Relaxed structures: BaAg2F8

In BaAg2F8, every F atom was replaced by Cl or Br. Each began in the structure of BaAg2F8, and the atoms and the lattice relaxed within its symmetry.

BaAg2F8 (I422), relaxed in MS0 (VASP):
{"group": "I422", "cell": {"a": 5.712, "c": 12.06}, "sites": [["Ag", "4d", 0, 0.5, 0.25], ["Ba", "2a", 0, 0, 0], ["F", "16k", 0.1664, 0.3262, 0.8612]]}

BaAg2F8 (I422), relaxed in optB88-vdW (CP2K):
{"group": "I422", "cell": {"a": 5.605, "c": 12.365}, "sites": [["Ag", "4d", 0, 0.5, 0.25], ["Ba", "2a", 0, 0, 0], ["F", "16k", 0.1762, 0.3203, 0.6399]]}

BaAg2Cl8 (I422), relaxed in MS0 (VASP):
{"group": "I422", "cell": {"a": 7.134, "c": 12.902}, "sites": [["Ag", "4d", 0, 0.5, 0.25], ["Ba", "2a", 0, 0, 0], ["Cl", "16k", 0.1552, 0.3285, 0.6253]]}

BaAg2Cl8 (I422), relaxed in r2SCAN (our DFT code):
{"group": "I422", "cell": {"a": 7.075, "c": 12.854}, "sites": [["Ag", "4d", 0, 0.5, 0.25], ["Ba", "2a", 0, 0, 0], ["Cl", "16k", 0.1564, 0.3241, 0.6245]]}

BaAg2Br8 (I422), relaxed in r2SCAN (our DFT code) (doubtful: it relaxed to a cell whose proportions differ from the given one's by over 8%):
{"group": "I422", "cell": {"a": 7.497, "c": 13.233}, "sites": [["Ag", "4d", 0, 0.5, 0.25], ["Ba", "2a", 0, 0, 0], ["Br", "16k", 0.1571, 0.3186, 0.6207]]}

BaAg2Br8 (I422), relaxed in optB88-vdW (CP2K):
{"group": "I422", "cell": {"a": 7.652, "c": 12.35}, "sites": [["Ag", "4d", 0, 0.5, 0.25], ["Ba", "2a", 0, 0, 0], ["Br", "16k", 0.1643, 0.3015, 0.6151]]}
